Relaxed crystal structures

Li2OsSi (I4/mmm), relaxed in r2SCAN:
{"group": "I4/mmm", "cell": {"a": 3.111, "c": 26.203}, "sites": [["Li", "4e", 0, 0, 0.0529], ["Li", "4e", 0, 0, 0.3767], ["Os", "4e", 0, 0, 0.1836], ["Si", "4e", 0, 0, 0.2777]]}
